Relaxed surfaces of Y2Zn5Si (Cmcm)

Miller indices refer to the conventional cell with roughly a = 4.3 Å, b = 15.8 Å, c = 8.8 Å. A slab's termination, or an adsorbate's site, needn't be the most stable one. Unless it was free, the lattice is the bulk crystal's, which may come from another functional.

A (132) slab (8 Si, 16 Y and 40 Zn atoms), relaxed in r2SCAN:
64
Lattice="10.0917 0 0 -4.7416 10.9057 0 0 0 25.0011" pbc="T T F"
Zn 5.383 6.909 7.894
Zn -0.287 0.93 8.118
Zn -2.584 8.152 8.088
Y 2.401 2.517 8.345
Si 5.301 2.548 8.287
Zn 3.076 10.302 8.286
Zn 4.37 4.755 8.53
Zn 0.56 5.131 8.532
Zn -2.96 10.54 8.648
Y 7.44 4.975 8.735
Y -0.016 10.561 8.779
Si -0.546 7.304 8.949
Y 2.494 7.435 8.858
Zn 5.135 9.103 8.856
Zn 7.323 1.683 9.244
Zn -0.407 3.078 9.357
Zn 2.531 4.827 10.254
Zn 4.862 6.219 10.548
Zn 2.264 9.979 10.588
Si 2.706 0.595 10.758
Zn 0.46 8.315 10.931
Y 9.739 0.522 11.007
Zn 1.567 2.744 11.157
Y 4.727 2.971 11.244
Zn 7.965 3.207 11.183
Y -2.701 8.421 11.176
Zn 4.284 8.512 11.28
Y -0.245 5.483 11.48
Si 6.785 5.357 11.713
Zn 2.506 6.785 11.78
Zn 6.951 1.076 12.032
Zn -0.171 10.527 11.98
Zn -0.143 2.842 12.969
Zn 2.238 4.297 13.021
Zn -0.44 8.038 13.221
Si 5.373 9.466 13.288
Y 2.312 9.34 13.521
Zn -2.218 6.311 13.721
Zn 8.935 0.71 13.818
Y 2.081 0.947 13.757
Zn 5.242 1.174 13.844
Y 4.768 6.402 13.825
Y 7.161 3.396 13.994
Zn 1.606 6.508 14.07
Si 4.102 3.323 14.243
Zn -0.198 4.844 14.413
Zn -2.796 8.604 14.453
Zn -0.464 9.996 14.747
Zn 7.215 0.839 15.644
Zn -0.515 2.235 15.757
Zn 7.023 5.72 16.145
Y -0.428 7.389 16.143
Si 2.613 7.519 16.052
Y 2.083 4.262 16.222
Y 4.718 9.848 16.266
Zn 5.027 4.284 16.353
Zn 1.507 9.692 16.469
Zn -2.304 10.068 16.471
Si 1.507 1.37 16.714
Y 4.407 1.401 16.656
Zn -1.009 4.521 16.715
Zn 7.095 2.987 16.883
Zn 4.651 6.671 16.913
Zn -3.317 7.914 17.107

A (010) slab (4 Si, 8 Y and 20 Zn atoms), relaxed in r2SCAN with the first 11 atoms held:
32
Lattice="4.2423 0 0 0 8.693 0 0 0 30.2693" pbc="T T F"
Y 0 2.173 13.209
Zn 0 5.275 13.408
Zn 0 7.765 13.408
Zn 2.121 0.212 14.005
Zn 2.121 4.135 14.005
Zn 2.121 6.52 14.787
Si 2.121 2.173 15.483
Y 0 0 16.341
Y 0 4.347 16.341
Si 2.121 6.52 17.199
Zn 2.121 2.173 17.895
Si 0 2.173 7.782
Y 2.121 0.174 8.485
Y 2.121 4.173 8.485
Si 0 6.52 9.163
Zn 0 2.173 10.148
Zn 0 4.603 10.764
Zn 0 8.436 10.764
Zn 2.121 0.908 11.467
Zn 2.121 3.439 11.467
Y 2.121 6.52 11.555
Zn 2.121 4.547 18.707
Zn 2.121 8.493 18.707
Zn 0 0.937 19.233
Zn 0 3.41 19.233
Y 0 6.52 19.382
Y 2.121 2.173 20.983
Zn 2.121 5.226 21.391
Zn 2.121 7.814 21.391
Zn 0 0.331 21.864
Zn 0 4.015 21.864
Zn 0 6.52 22.297

A (150) slab (10 Si, 20 Y and 50 Zn atoms), relaxed in r2SCAN:
80
Lattice="8.693 0 0 0 13.1845 0 0 0 26.6189" pbc="T T F"
Si 2.173 4.776 7.81
Zn 4.472 9.825 7.822
Zn 8.568 9.825 7.822
Y 2.173 1.618 8.236
Zn 5.238 1.582 8.172
Zn 7.801 1.582 8.172
Zn 2.173 9.325 8.182
Zn 0.945 12.024 8.29
Zn 3.401 12.024 8.29
Y 6.52 12.031 8.335
Zn 6.52 4.602 8.354
Y 0.162 6.845 8.353
Y 4.184 6.845 8.353
Zn 0.172 3.778 8.695
Zn 4.175 3.778 8.695
Si 6.52 8.967 8.712
Zn 4.53 0.082 10.181
Zn 8.509 0.082 10.181
Si 2.173 8.033 10.303
Zn 5.232 5.062 10.63
Zn 7.808 5.062 10.63
Zn 6.52 7.585 10.739
Y 6.52 2.305 10.784
Y 2.173 4.923 10.801
Y 0.055 10.244 10.818
Y 4.292 10.244 10.818
Zn 2.173 12.849 10.787
Zn 0.921 2.174 10.894
Zn 3.426 2.174 10.894
Si 6.52 12.447 11.331
Zn 0.214 7.127 11.456
Zn 4.132 7.127 11.456
Zn 4.531 3.522 12.666
Zn 8.508 3.522 12.666
Si 2.173 11.42 12.76
Zn 5.276 8.524 13.134
Zn 7.764 8.524 13.134
Y 6.52 5.728 13.243
Zn 6.52 10.983 13.242
Y 0 0.466 13.309
Y 4.347 0.466 13.309
Zn 2.173 3.133 13.377
Y 2.173 8.388 13.376
Zn 0.929 5.592 13.485
Zn 3.417 5.592 13.485
Si 6.52 2.696 13.859
Zn 0.185 10.594 13.953
Zn 4.162 10.594 13.953
Zn 4.561 6.989 15.163
Zn 8.479 6.989 15.163
Si 2.173 1.669 15.288
Zn 5.267 11.942 15.725
Zn 7.772 11.942 15.725
Zn 6.52 1.267 15.832
Y 4.401 3.872 15.801
Y 8.638 3.872 15.801
Y 6.52 9.193 15.818
Y 2.173 11.811 15.835
Zn 2.173 6.531 15.879
Zn 0.885 9.054 15.989
Zn 3.461 9.054 15.989
Si 6.52 6.083 16.316
Zn 0.184 0.85 16.438
Zn 4.163 0.85 16.438
Si 2.173 5.149 17.907
Zn 4.518 10.338 17.923
Zn 8.521 10.338 17.923
Y 2.173 2.085 18.284
Zn 5.292 2.092 18.329
Zn 7.748 2.092 18.329
Y 4.509 7.271 18.266
Y 8.531 7.271 18.266
Zn 2.173 9.514 18.265
Zn 6.52 4.791 18.437
Zn 0.892 12.534 18.447
Zn 3.455 12.534 18.447
Y 6.52 12.498 18.382
Zn 0.125 4.291 18.797
Zn 4.222 4.291 18.797
Si 6.52 9.34 18.809

A (100) slab (10 Si, 20 Y and 50 Zn atoms), relaxed in r2SCAN:
80
Lattice="8.693 0 0 0 15.6652 0 0 0 23.7846" pbc="T T F"
Zn 0.902 2.865 7.476
Zn 3.444 2.865 7.476
Zn 0.236 5.453 7.495
Zn 4.111 5.453 7.495
Zn 4.582 10.212 7.495
Zn 8.457 10.212 7.495
Zn 5.249 12.8 7.476
Zn 7.791 12.8 7.476
Y 6.52 3.276 7.609
Y 2.173 12.389 7.609
Zn 6.52 6.309 7.809
Zn 2.173 9.356 7.809
Si 2.173 6.968 7.856
Si 6.52 8.698 7.856
Y 0 0 7.953
Y 4.347 0 7.953
Si 6.52 0.917 9.748
Zn 4.543 2.41 9.743
Zn 8.497 2.41 9.743
Y 2.173 4.716 9.746
Y 6.52 10.95 9.746
Zn 0.196 13.255 9.743
Zn 4.15 13.255 9.743
Si 2.173 14.748 9.748
Zn 2.173 1.546 9.781
Zn 5.261 4.906 9.76
Zn 7.778 4.906 9.76
Y 0 7.833 9.754
Y 4.347 7.833 9.754
Zn 0.915 10.759 9.76
Zn 3.432 10.759 9.76
Zn 6.52 14.119 9.781
Y 0 0 11.892
Y 4.347 0 11.892
Zn 0.942 2.929 11.892
Zn 3.405 2.929 11.892
Y 6.52 3.157 11.892
Zn 0.21 5.512 11.892
Zn 4.137 5.512 11.892
Zn 6.52 6.297 11.892
Si 2.173 6.968 11.892
Si 6.52 8.697 11.892
Zn 2.173 9.368 11.892
Zn 4.556 10.153 11.892
Zn 8.483 10.153 11.892
Y 2.173 12.508 11.892
Zn 5.288 12.737 11.892
Zn 7.751 12.737 11.892
Si 6.52 0.917 14.036
Zn 2.173 1.546 14.004
Zn 4.543 2.41 14.042
Zn 8.497 2.41 14.042
Y 2.173 4.716 14.039
Zn 5.261 4.906 14.024
Zn 7.778 4.906 14.024
Y 0 7.833 14.03
Y 4.347 7.833 14.03
Zn 0.915 10.759 14.024
Zn 3.432 10.759 14.024
Y 6.52 10.95 14.039
Zn 0.196 13.255 14.042
Zn 4.15 13.255 14.042
Zn 6.52 14.119 14.004
Si 2.173 14.748 14.036
Y 0 0 15.831
Y 4.347 0 15.831
Si 2.173 6.968 15.928
Si 6.52 8.698 15.928
Zn 6.52 6.309 15.975
Zn 2.173 9.356 15.975
Y 6.52 3.276 16.176
Y 2.173 12.389 16.176
Zn 0.902 2.865 16.309
Zn 3.444 2.865 16.309
Zn 0.236 5.453 16.29
Zn 4.111 5.453 16.29
Zn 4.582 10.212 16.29
Zn 8.457 10.212 16.29
Zn 5.249 12.8 16.309
Zn 7.791 12.8 16.309

A (112) slab (8 Si, 16 Y and 40 Zn atoms), relaxed in r2SCAN with the first 28 atoms held:
64
Lattice="8.1147 0 0 2.2179 11.9432 0 0 0 26.9315" pbc="T T F"
Zn 5.284 9.341 11.226
Zn 2.809 10.322 11.229
Zn 1.7 4.659 11.519
Y 3.022 7.348 11.525
Zn 6.06 6.784 12.124
Si 5.623 0.687 12.257
Zn 1.722 2.318 12.342
Y 7.006 3.519 12.42
Y 8.115 9.491 12.42
Zn 4.175 4.721 12.498
Si 8.388 6.351 12.583
Zn 7.951 0.255 12.716
Zn 4.197 2.38 13.321
Y 5.092 11.634 13.314
Zn 5.306 8.66 13.611
Zn 2.831 9.641 13.614
Zn 4.175 6.533 14.206
Zn 1.7 7.514 14.209
Zn 0.591 1.851 14.5
Y 1.913 4.54 14.506
Zn 4.951 3.976 15.105
Si 6.732 9.823 15.237
Zn 2.831 11.454 15.322
Y 5.897 0.712 15.4
Y 7.006 6.683 15.4
Zn 3.066 1.913 15.479
Si 7.28 3.544 15.564
Zn 9.06 9.39 15.696
Zn 2.797 3.077 7.825
Zn 5.297 2.708 7.873
Zn 1.443 1.039 8.123
Zn 3.907 0.523 8.165
Zn 2.818 7.474 8.603
Y 4.12 10.186 8.593
Zn 2.824 5.124 9.245
Zn 7.086 9.399 9.205
Zn 5.31 7.596 9.332
Si 6.83 3.57 9.457
Y 6.936 0.455 9.568
Y 8.116 6.406 9.592
Si 9.462 9.227 9.578
Zn 0.979 2.981 9.763
Zn 5.286 5.269 10.229
Y 3.994 2.573 10.453
Zn 6.375 11.482 10.507
Zn 1.703 0.526 10.609
Y 3.945 8.813 16.3
Zn 5.27 11.532 16.26
Zn 1.725 6.818 16.55
Zn 4.179 5.804 16.59
Zn 3.056 3.613 17.328
Zn 8.727 4.665 17.346
Y 0.758 1.71 17.512
Zn 9.813 10.945 17.624
Zn 3.821 1.215 18.089
Y 5.907 3.761 18.124
Y 6.995 9.862 18.203
Si 5.594 6.894 18.291
Si 6.186 0.825 18.393
Zn 4.198 11.05 18.445
Zn 7.971 6.775 18.531
Zn 1.635 8.566 18.463
Y 2.738 5.896 19.101
Zn 4.098 8.645 19.169

A (130) slab (8 Si, 16 Y and 40 Zn atoms), relaxed in r2SCAN:
64
Lattice="8.693 0 0 0 10.0917 0 0 0 28.0646" pbc="T T F"
Zn 5.261 7.813 7.793
Zn 7.779 7.813 7.793
Y 2.173 7.583 7.91
Si 2.173 0.857 8.11
Zn 6.52 0.321 8.62
Zn 0.242 9.737 8.8
Zn 4.104 9.737 8.8
Zn 4.495 5.739 9.066
Zn 8.545 5.739 9.066
Y 0.119 2.686 9.175
Y 4.227 2.686 9.175
Zn 2.173 5.175 9.734
Si 6.52 4.659 10.041
Zn 0.911 7.609 10.517
Zn 3.435 7.609 10.517
Y 6.52 7.727 10.454
Zn 5.242 0.381 10.953
Zn 7.797 0.381 10.953
Y 2.173 0.211 11.082
Si 2.173 3.356 11.329
Zn 6.52 2.832 11.681
Zn 0.209 2.189 12.229
Zn 4.137 2.189 12.229
Y 4.362 5.337 12.339
Y 8.677 5.337 12.339
Zn 4.541 8.46 12.568
Zn 8.498 8.46 12.568
Zn 2.173 7.906 13.089
Si 6.52 7.346 13.481
Y 6.52 0.357 13.665
Zn 0.928 0.191 13.835
Zn 3.419 0.191 13.835
Zn 5.274 3.092 14.229
Zn 7.765 3.092 14.229
Y 2.173 2.926 14.4
Si 2.173 6.029 14.584
Zn 6.52 5.47 14.975
Zn 0.195 4.915 15.497
Zn 4.152 4.915 15.497
Y 0.016 8.038 15.726
Y 4.331 8.038 15.726
Zn 4.556 1.094 15.836
Zn 8.484 1.094 15.836
Zn 2.173 0.452 16.383
Si 6.52 10.019 16.736
Y 6.52 3.072 16.983
Zn 0.896 2.903 17.111
Zn 3.451 2.903 17.111
Zn 5.258 5.766 17.547
Zn 7.782 5.766 17.547
Y 2.173 5.648 17.61
Si 2.173 8.716 18.023
Zn 6.52 8.201 18.33
Y 4.466 0.598 18.889
Y 8.574 0.598 18.889
Zn 0.148 7.636 18.998
Zn 4.198 7.636 18.998
Zn 4.589 3.638 19.265
Zn 8.451 3.638 19.265
Zn 2.173 2.962 19.444
Si 6.52 2.426 19.954
Y 6.52 5.793 20.155
Zn 0.915 5.562 20.272
Zn 3.432 5.562 20.272

A (131) slab (8 Si, 16 Y and 40 Zn atoms), relaxed in r2SCAN with the first 24 atoms held:
64
Lattice="9.673 0 0 -2.7909 9.6982 0 0 0 27.561" pbc="T T F"
Zn 2.88 1.244 11.711
Y 2.138 8.711 11.655
Zn 0.925 2.555 12.495
Zn 5.118 1.888 12.593
Zn 6.975 7.438 12.585
Y 0.185 5.62 12.732
Zn 3.068 3.803 12.878
Zn 4.925 9.353 12.871
Zn -0.555 8.686 12.969
Zn 0.281 0.299 13.753
Y 7.905 2.529 13.808
Si 6.975 5.49 14.007
Zn 5.212 3.789 14.184
Y 4.091 6.745 14.271
Zn 5.761 0.002 14.358
Si 1.208 8 14.535
Y 3.068 1.261 14.734
Zn 1.019 3.492 14.79
Zn -0.936 4.803 15.574
Zn 3.257 4.136 15.672
Zn 5.114 9.686 15.664
Y -1.676 7.869 15.811
Zn 5.856 1.903 15.95
Zn 1.208 6.052 15.957
Y -0.827 7.619 7.816
Si 0.895 0.991 7.934
Zn 6.104 8.911 8.02
Zn 6.827 5.138 8.204
Y 7.954 2.296 8.329
Si 4.972 3.647 8.497
Y 4.109 6.43 8.601
Zn 1.938 8.632 8.649
Zn 2.78 0.327 9.319
Zn 4.163 9.337 9.446
Zn -0.782 5.148 9.519
Y 2.072 3.317 9.57
Zn 4.965 1.558 9.732
Zn 1.321 6.367 9.687
Zn 6.797 7.072 9.8
Zn -0.632 7.71 10.683
Y 0.108 0.263 10.766
Si -0.836 3.238 10.97
Zn 7.075 1.488 11.132
Y 5.957 4.504 11.27
Zn 4.826 7.468 11.256
Si 3.036 5.764 11.399
Zn 0.402 1.251 16.013
Zn 8.153 2.595 16.796
Y 5.933 4.796 16.807
Si 5.02 7.726 17.072
Y 2.164 8.986 17.305
Zn 3.243 6.079 17.43
Si 2.124 0.584 17.623
Zn 3.968 2.186 17.574
Y 1.294 3.533 17.81
Zn -1.059 5.48 18.172
Y 8.934 0.285 18.633
Zn 1.115 6.52 18.637
Zn 6.238 1.998 18.707
Zn 6.722 7.055 18.689
Zn -0.719 8.173 18.792
Zn 4.092 4.264 19.018
Zn 8.408 3.15 19.26
Zn 6.504 4.642 19.625
